Relaxed structures: P63/mmc BaAgSb(10-12) on P21/c Ba3P14(10-1)

2 cells of BaAgSb(10-12) on 1 of Ba3P14(10-1), with [1-210] along [101]; the film is strained by +4.3% and +3.1% in the plane and −2.0% along its normal. The learned potential PET-MAD placed the film on the substrate, for up to three pairs of terminations. DFT then relaxed up to 6 Å on each side of the interface, with the rest of the substrate held and the rest of the film rigid, and the same atoms of each slab alone.

The interface (32 Ag, 50 Ba, 84 P and 32 Sb atoms), relaxed in r2SCAN+rVV10:
198
Lattice="9.9856 0 0 0 12.9938 0 0 0 60.48" pbc="T T F"
P 2.057 5.456 7.854
P 2.893 3.464 8.231
Ba 9.083 4.778 9.07
P 4.709 3.881 9.384
P 1.548 2.726 9.816
P 2.101 6.174 9.869
P 8.724 8.335 10.049
P 6.652 7.504 10.266
P 3.833 5.172 10.85
Ba 9.952 12.915 10.832
P 6.986 0.926 11.082
P 1.699 4.38 11.231
P 8.809 9.999 11.403
P 8.324 6.595 11.462
P 7.95 2.837 11.576
P 5.655 8.833 11.627
Ba 3.966 2.028 12.015
Ba 1.326 8.31 12.56
P 9.695 2.355 12.831
P 7.355 9.344 12.898
P 6.946 0.127 13.094
P 6.575 3.608 13.081
P 3.654 11.075 13.217
P 8.287 7.406 13.435
P 1.539 11.881 13.497
Ba 5.137 6.483 13.79
P 8.663 1.059 14.219
P 6.588 1.924 14.443
P 1.961 5.659 14.405
P 3.248 12.886 14.514
P 3.723 9.429 14.643
P 2.86 3.7 14.783
P 0.599 10.601 14.932
Ba 8.867 4.537 15.2
Ba 6.343 11.034 15.753
P 4.625 4.104 16.022
P 2.364 10.197 16.171
P 1.502 2.932 16.31
P 1.977 6.389 16.439
P 8.623 8.421 16.511
P 3.27 12.167 16.54
P 6.502 7.6 16.761
Ba 0.103 0 17.111
P 3.689 5.394 17.46
P 6.922 0.827 17.682
P 1.569 4.573 17.711
P 8.215 6.605 17.782
P 8.69 10.062 17.911
P 7.827 2.797 18.051
P 5.566 8.889 18.2
Ba 3.849 1.96 18.468
Ba 1.324 8.457 19.021
P 9.592 2.392 19.29
P 7.332 9.294 19.439
P 6.469 3.565 19.578
P 6.944 0.108 19.707
P 8.237 7.324 19.808
P 3.604 11.07 19.779
P 1.484 11.891 20.029
Ba 5.07 6.497 20.379
P 8.657 1.103 20.728
P 6.536 1.924 20.979
P 1.903 5.67 20.95
P 3.196 12.886 21.051
P 3.671 9.429 21.179
P 2.809 3.7 21.319
P 0.548 10.601 21.468
Ba 8.816 4.537 21.737
Ba 6.292 11.034 22.289
P 4.574 4.104 22.558
P 2.313 10.197 22.707
P 1.45 2.932 22.847
P 1.951 6.382 22.988
P 8.565 8.311 23.057
P 3.223 12.156 23.078
P 6.476 7.451 23.293
Ba 0.063 0.027 23.628
P 3.661 5.393 24.032
P 6.961 0.929 24.152
P 1.541 4.567 24.277
P 8.173 6.506 24.396
P 8.596 10.002 24.405
P 7.87 2.895 24.652
P 5.463 8.705 24.719
Ba 3.938 1.903 24.803
Ba 1.044 8.233 25.572
P 7.222 9.193 25.907
P 9.536 2.398 25.971
P 3.246 10.687 26.008
P 6.867 0.165 26.126
P 6.382 3.615 26.093
P 1.099 11.533 26.346
P 8.068 7.25 26.428
P 2.873 12.667 27.006
Ba 5.097 6.274 27.32
P 8.508 1.132 27.36
P 6.401 1.979 27.46
P 3.415 9.275 27.657
P 0.245 10.508 28.055
Ba 6.033 11.126 28.233
P 2.119 10.265 29.134
P 2.838 12.383 29.138
Sb 1.842 5.801 30.323
Sb 6.714 5.954 30.47
Ag 9.493 11.744 30.493
Ba 9.365 8.333 30.802
Ba 1.782 2.142 30.879
Ba 6.806 2.289 30.881
Ag 4.363 12.09 31.03
Ba 4.101 8.455 31.121
Ag 9.289 4.865 31.282
Ag 4.268 4.843 31.352
Sb 6.911 11.344 31.546
Sb 1.776 11.784 32.153
Sb 4.29 2.795 33.367
Sb 9.265 2.86 33.384
Ag 6.795 9.282 33.494
Ag 1.759 9.41 33.623
Ba 1.772 5.571 33.947
Ba 6.782 5.627 33.979
Ba 9.163 12.161 34.123
Ag 1.777 1.721 34.316
Ba 4.373 12.121 34.252
Ag 6.779 1.919 34.445
Sb 9.28 8.365 34.467
Sb 4.284 8.436 34.567
Sb 1.79 0.026 36.573
Sb 6.783 0.026 36.573
Ag 4.286 6.517 36.575
Ag 9.279 6.517 36.575
Ba 4.287 2.783 37.078
Ba 9.28 2.783 37.078
Ba 1.791 9.28 37.078
Ba 6.784 9.28 37.078
Sb 1.79 5.535 37.586
Sb 6.783 5.535 37.586
Ag 4.286 12.04 37.584
Ag 9.279 12.04 37.584
Ag 1.79 3.57 39.613
Ag 6.783 3.57 39.613
Sb 4.287 10.073 39.612
Sb 9.28 10.073 39.612
Ba 4.287 6.333 40.117
Ba 9.28 6.333 40.117
Ba 1.791 12.83 40.117
Ba 6.784 12.83 40.117
Sb 4.287 2.588 40.625
Sb 9.279 2.588 40.625
Ag 1.79 9.093 40.622
Ag 6.783 9.093 40.622
Ag 4.286 0.623 42.652
Ag 9.279 0.623 42.652
Sb 1.79 7.126 42.65
Sb 6.783 7.126 42.65
Ba 1.791 3.386 43.155
Ba 6.784 3.386 43.155
Ba 4.287 9.882 43.156
Ba 9.28 9.882 43.156
Ag 4.286 6.146 43.661
Ag 9.279 6.146 43.661
Sb 1.79 12.635 43.663
Sb 6.783 12.635 43.663
Sb 4.287 4.179 45.689
Sb 9.28 4.179 45.689
Ag 1.79 10.669 45.691
Ag 6.783 10.669 45.691
Ba 4.287 0.439 46.194
Ba 9.28 0.439 46.194
Ba 1.791 6.936 46.194
Ba 6.784 6.936 46.194
Ag 1.79 3.199 46.7
Ag 6.783 3.199 46.7
Sb 4.287 9.688 46.702
Sb 9.279 9.688 46.702
Ag 4.29 7.786 48.729
Ag 9.283 7.786 48.729
Sb 1.79 1.231 48.758
Sb 6.783 1.231 48.758
Ba 4.287 4.021 49.228
Ba 9.28 4.021 49.228
Ba 1.791 10.559 49.177
Ba 6.784 10.559 49.177
Ag 4.287 0.306 49.815
Ag 9.28 0.306 49.815
Sb 1.791 6.893 49.796
Sb 6.784 6.893 49.796
Ag 1.794 4.818 51.758
Ag 6.787 4.818 51.758
Sb 4.288 11.308 51.877
Sb 9.281 11.308 51.877
Ba 4.285 7.419 52.18
Ba 9.277 7.419 52.18
Ba 1.79 1.349 52.358
Ba 6.782 1.349 52.358
Ag 1.789 10.564 52.491
Ag 6.782 10.564 52.491
Sb 4.291 3.85 52.672
Sb 9.284 3.85 52.672

The strained slab of P63/mmc BaAgSb(10-12) alone (32 Ag, 32 Ba and 32 Sb atoms), relaxed in r2SCAN+rVV10:
96
Lattice="9.9856 0 0 0 12.9938 0 0 0 35.84" pbc="T T F"
Sb 1.755 5.769 6.882
Sb 6.748 5.769 6.882
Ag 4.249 11.851 6.975
Ag 9.242 11.852 6.975
Ba 4.252 8.232 7.188
Ba 9.244 8.233 7.188
Ba 1.755 2.228 7.405
Ba 6.748 2.228 7.405
Sb 1.753 11.341 7.727
Sb 6.746 11.339 7.727
Ag 4.251 4.822 7.797
Ag 9.245 4.821 7.796
Ag 1.755 9.303 9.742
Ag 6.747 9.303 9.742
Sb 4.251 2.761 9.79
Sb 9.244 2.761 9.79
Ba 1.754 5.61 10.33
Ba 6.747 5.609 10.33
Ba 4.251 12.076 10.361
Ba 9.243 12.075 10.36
Ag 1.754 1.841 10.817
Ag 6.748 1.841 10.817
Sb 4.251 8.408 10.802
Sb 9.244 8.408 10.802
Ag 4.251 6.43 12.857
Ag 9.243 6.43 12.857
Sb 1.755 12.932 12.855
Sb 6.748 12.932 12.855
Ba 4.251 2.696 13.36
Ba 9.244 2.696 13.36
Ba 1.755 9.193 13.36
Ba 6.748 9.193 13.36
Sb 1.754 5.448 13.868
Sb 6.747 5.448 13.868
Ag 4.25 11.953 13.866
Ag 9.243 11.953 13.866
Ag 1.754 3.482 15.895
Ag 6.747 3.482 15.895
Sb 4.251 9.986 15.894
Sb 9.244 9.986 15.894
Ba 4.252 6.245 16.399
Ba 9.244 6.245 16.399
Ba 1.755 12.742 16.399
Ba 6.748 12.742 16.399
Sb 4.251 2.501 16.907
Sb 9.244 2.501 16.907
Ag 1.754 9.006 16.904
Ag 6.747 9.006 16.904
Ag 4.251 0.535 18.934
Ag 9.243 0.535 18.934
Sb 1.755 7.038 18.933
Sb 6.748 7.038 18.933
Ba 1.755 3.298 19.438
Ba 6.748 3.298 19.438
Ba 4.251 9.795 19.438
Ba 9.244 9.795 19.438
Ag 4.25 6.059 19.943
Ag 9.243 6.059 19.943
Sb 1.754 12.547 19.945
Sb 6.747 12.547 19.945
Sb 4.251 4.091 21.971
Sb 9.244 4.091 21.971
Ag 1.754 10.582 21.973
Ag 6.747 10.582 21.973
Ba 4.252 0.351 22.476
Ba 9.244 0.351 22.476
Ba 1.755 6.848 22.476
Ba 6.748 6.848 22.476
Ag 1.754 3.112 22.982
Ag 6.747 3.112 22.982
Sb 4.251 9.6 22.984
Sb 9.244 9.6 22.984
Sb 1.754 1.143 25.04
Sb 6.747 1.143 25.04
Ag 4.255 7.699 25.011
Ag 9.247 7.699 25.011
Ba 4.251 3.934 25.51
Ba 9.244 3.934 25.51
Ba 1.755 10.472 25.459
Ba 6.748 10.472 25.459
Ag 4.252 0.219 26.097
Ag 9.244 0.219 26.097
Sb 1.756 6.805 26.078
Sb 6.748 6.805 26.078
Ag 1.759 4.731 28.04
Ag 6.752 4.731 28.04
Sb 4.253 11.22 28.159
Sb 9.245 11.22 28.159
Ba 4.249 7.332 28.462
Ba 9.242 7.332 28.462
Ba 1.754 1.262 28.64
Ba 6.747 1.262 28.64
Ag 1.753 10.477 28.773
Ag 6.746 10.477 28.773
Sb 4.255 3.763 28.954
Sb 9.248 3.763 28.954
